Relaxed structures: amorphous Al55Si31Mg14 oxide

A learned potential made each cell by melting and quenching, and DFT then relaxed it at 0 K.

A cell of the glass, with its volume free (Al20Mg6O60Si12), relaxed in r2SCAN+rVV10:
98
Lattice="10.4804 0 0 0 10.4804 0 0 0 10.4804" pbc="T T T"
O 0.445 1.517 0.004
Al 4.388 0.324 0.142
O 5.281 9.317 0.105
O 2.721 10.281 0.118
Si 8.852 6.793 0.196
O 8.057 8.224 0.361
O 9.786 3.42 0.864
Al 1.959 8.878 0.914
O 0.291 9.29 0.976
O 5.478 7.094 1.133
Al 2.131 4.638 1.166
O 3.799 5.005 1.181
Si 7.985 0.908 1.312
O 6.929 2.131 1.395
O 2.128 2.862 1.508
Al 6.598 8.461 1.514
O 8.883 6.029 1.625
Al 0.362 2.146 1.668
O 4.21 1.069 1.811
O 7.047 10.214 1.996
Al 9.848 4.641 2.112
O 9.397 0.925 2.153
Al 4.948 5.783 2.176
O 0.971 5.416 2.257
O 1.509 0.725 2.541
Si 2.813 1.753 2.508
Al 0.084 10.11 2.484
O 2.321 8.38 2.579
O 6.294 4.953 2.685
O 4.993 9.105 2.728
Al 5.526 0.306 2.822
O 7.432 7.726 3.034
O 0.19 2.888 3.302
Al 7.614 5.74 3.443
O 8.721 4.27 3.469
Mg 0.797 6.98 3.523
Si 3.725 8.378 3.462
O 4.066 6.733 3.557
O 10.012 8.897 3.561
O 3.262 2.33 3.884
Si 8.668 8.108 4.048
O 5.659 1.207 4.256
Si 9.394 3.02 4.273
O 9.32 6.632 4.271
O 8.46 1.75 4.551
O 3.519 9.106 4.824
Al 4.558 2.601 5.016
O 7.106 5.672 5.139
O 4.333 4.439 5.206
Al 3.578 6.024 5.169
O 1.864 6.55 5.241
O 8.051 8.948 5.284
Al 6.983 1.54 5.378
O 9.802 3.576 5.784
O 6.164 2.974 5.9
Al 5.952 4.762 6.073
Mg 8.764 5.567 6.163
O 4.665 6.727 6.341
O 1.061 8.844 6.298
Mg 2.829 9.92 6.329
O 0.247 1.018 6.351
O 3.883 1.596 6.432
Si 1.089 7.191 6.604
O 6.809 0.307 6.67
O 1.726 3.18 6.705
Si 0.218 2.588 6.81
Si 7.559 9.316 6.783
O 10.119 6.638 6.888
Al 10.468 9.96 7.15
O 6.569 8.218 7.402
Si 3.048 2.636 7.48
O 7.001 4.953 7.516
Si 4.98 7.8 7.509
O 4.231 9.272 7.595
Mg 5.142 0.619 7.749
O 8.863 9.485 7.712
O 2.034 6.941 7.881
O 3.99 3.802 7.963
O 10.085 2.727 8.256
O 2.666 1.489 8.562
O 0.643 9.916 8.752
O 4.784 6.91 8.88
Si 7.178 4.667 9.071
O 7.816 3.16 9.414
Mg 3.966 4.952 9.491
Al 1.433 6.613 9.476
Al 1.56 0.639 9.552
O 5.296 1.418 9.606
O 8.077 5.848 9.631
Al 9.456 2.41 9.828
Mg 9.487 9.41 9.84
O 5.817 4.335 9.935
O 1.899 5.008 9.947
O 10.304 7.127 10.008
O 8.474 0.758 10.25
Al 6.323 2.666 10.32
Al 4.472 7.77 10.347
O 2.678 7.604 10.451

A cell of the glass, with its volume free (Al22Mg6O63Si12), relaxed in r2SCAN+rVV10:
103
Lattice="10.7773 0 0 0 10.7773 0 0 0 10.7773" pbc="T T T"
Mg 1.61 8.406 -0.001
O 4.445 5.697 0.143
O 8.977 8.935 0.074
O 2.968 1.788 0.252
O 8.726 2.822 0.279
O 0.635 3.342 0.304
Si 2.277 3.314 0.328
O 9.473 5.982 0.343
O 4.532 10.77 1.031
Al 4.048 6.984 1.236
O 7.08 4.501 1.275
Al 10.066 2.969 1.43
O 1.562 10.165 1.447
Al 2.894 0.449 1.489
Al 5.725 9.598 1.463
O 5.341 2.384 1.629
O 2.875 3.954 1.649
Al 8.431 5.516 1.6
O 0.223 7.859 1.599
Al 9.337 8.363 1.632
O 5.302 7.989 2.01
O 2.6 6.986 2.131
O 10.75 1.651 2.167
Al 6.984 2.897 2.167
O 8.146 7.166 2.252
O 7.852 1.383 2.492
Al 0.339 0.065 2.583
Al 3.948 2.929 2.554
O 9.485 4.334 2.588
O 9.537 9.921 2.577
O 6.977 9.706 2.667
Si 1.167 7.235 2.754
O 3.058 1.451 2.95
Al 6.621 7.569 3.178
Si 8.152 10.749 3.206
O 0.487 5.938 3.408
O 5.837 6.012 3.487
O 6.994 3.598 3.806
O 4.465 3.682 4.044
Si 10.088 5.02 4.014
O 1.214 8.331 3.954
Si 5.867 4.63 4.237
O 0.886 0.255 4.266
O 3.325 9.917 4.418
Al 2.572 0.72 4.487
O 8.916 5.912 4.741
O 7.23 7.982 4.746
O 8.501 10.664 4.759
Si 2.441 8.706 4.985
O 10.739 4.042 5.076
Mg 10.402 9.928 5.33
O 3.302 7.418 5.385
Si 8.337 7.207 5.581
O 3.175 1.831 5.757
Al 4.106 3.408 5.808
O 5.552 4.783 5.863
O 2.781 4.503 6.033
O 9.522 8.169 6.122
O 1.463 9.151 6.277
Al 1.019 4.43 6.392
Al 2.953 6.201 6.541
Mg 8.106 10.496 6.693
O 10.011 0.194 6.945
O 1.226 6.124 6.999
O 7.451 6.683 6.952
O 6.311 0.184 7.057
O 3.716 10.345 7.102
Al 5.853 5.811 7.333
O 4.837 2.658 7.378
O 0.79 3.059 7.447
Al 3.503 1.341 7.502
Mg 0.268 7.811 7.502
Al 0.204 1.387 7.63
O 4.159 6.166 7.839
Al 2.11 9.877 7.769
Si 5.176 10.262 7.883
O 1.848 0.841 8.051
O 5.263 8.719 8.228
Si 6.116 2.969 8.436
O 6.391 4.553 8.395
O 7.641 2.35 8.451
Al 8.001 7.414 8.516
O 7.972 9.198 8.465
O 9.695 7.146 8.789
O 1.368 8.869 8.894
O 10.238 4.718 8.984
O 4.625 0.599 9.073
O 10.192 1.905 9.158
Al 0.548 3.446 9.208
O 6.654 6.834 9.523
O 2.382 3.88 9.565
Mg 3.004 5.834 9.552
Si 8.642 1.954 9.703
Si 10.407 6.076 9.819
Al 5.324 8.006 9.775
O 5.564 2.85 9.952
Si 7.902 9.712 10.001
O 8.033 0.52 10.142
O 1.18 6.468 10.119
Mg 6.107 4.925 10.412
O 3.75 8.096 10.603
O 6.393 9.322 10.61
Al 4.794 1.484 10.738

A cell of the glass, with its volume free (Al20Mg5O59Si12), relaxed in r2SCAN+rVV10:
96
Lattice="10.4866 0 0 0 10.4866 0 0 0 10.4866" pbc="T T T"
Al 2.431 3.444 0.021
O 1.254 9.813 0.088
Al 8.074 5.45 0.311
O 2.224 1.722 0.362
O 8.867 8.823 0.351
Si 0.561 5.692 0.475
Al 1.992 8.404 0.723
Si 0.84 0.782 0.79
O 8.033 3.847 0.94
O 3.291 4.579 0.921
O 3.776 8.508 1.003
Si 6.558 3.188 1.193
O 7.396 6.518 1.46
Al 7.94 8.278 1.748
O 6.666 1.765 1.874
O 0.483 5.667 2.072
O 5.672 4.271 2.176
O 0.582 0.774 2.316
Si 4.041 4.707 2.298
O 1.661 8.055 2.403
O 4.408 6.323 2.515
Al 6.208 6.332 2.779
Al 3.407 7.86 2.848
O 6.326 8.179 2.771
O 8.225 9.867 2.787
O 9.284 7.763 3.023
Al 7.546 0.964 3.079
Al 0.447 6.977 3.236
O 3.222 3.997 3.455
O 3.98 9.386 3.626
O 8.875 1.82 3.818
Si 8.834 8.99 4.058
Mg 0.36 1.072 4.154
O 2.57 1.08 4.196
Al 5.789 9.187 4.182
O 6.372 0.405 4.28
O 2.754 7.028 4.314
O 6.488 5.639 4.426
Al 2.861 2.777 4.655
O 9.204 4.192 4.819
O 10.011 9.727 4.84
Si 3.25 10.269 4.853
O 0.117 6.798 4.993
O 7.575 8.496 5.016
Si 8.504 2.798 5.058
O 5.172 7.771 5.145
O 6.885 2.968 5.21
O 4.517 2.71 5.282
O 1.157 2.783 5.317
Al 5.576 4.197 5.405
Si 3.802 6.88 5.485
Al 6.765 6.978 5.645
Al 5.664 1.365 5.652
O 4.36 5.423 5.842
Al 9.712 5.503 5.798
O 2.165 9.49 5.771
O 4.483 0.028 5.856
Mg 0.501 8.477 5.991
O 8.919 1.83 6.339
O 8.191 6.143 6.468
Si 1.061 3.404 6.844
O 2.657 3.856 6.935
O 3.239 7.497 6.903
O 0.174 4.748 7.05
O 6.466 1.17 7.208
O 6.044 7.056 7.419
O 5.447 3.84 7.487
Si 7.983 1.416 7.627
Al 2.575 9.165 7.578
O 0.806 8.812 7.927
O 0.603 2.354 7.973
Si 3.873 4.118 7.969
Al 7.606 6.587 8.058
Al 4.433 7.028 8.141
O 2.513 0.318 8.222
O 8.566 0.148 8.463
Mg 0.46 0.389 8.528
O 8.494 7.964 8.475
O 8.082 2.786 8.564
Al 6.602 3.695 8.842
O 3.897 5.515 8.755
O 3.929 8.531 8.958
O 3.453 2.963 9.105
O 7.257 5.324 9.215
Mg 9.91 3.032 9.435
Mg 10.227 7.907 9.42
Al 3.308 1.196 9.454
Al 7.888 9.29 9.459
O 4.529 0.307 10.241
O 10.233 1.326 10.243
O 9.611 6.011 10.244
O 6.285 8.876 10.155
O 5.805 3.152 10.264
O 0.886 4.224 10.289
Si 4.709 9.218 10.274
O 1.368 7.003 10.357
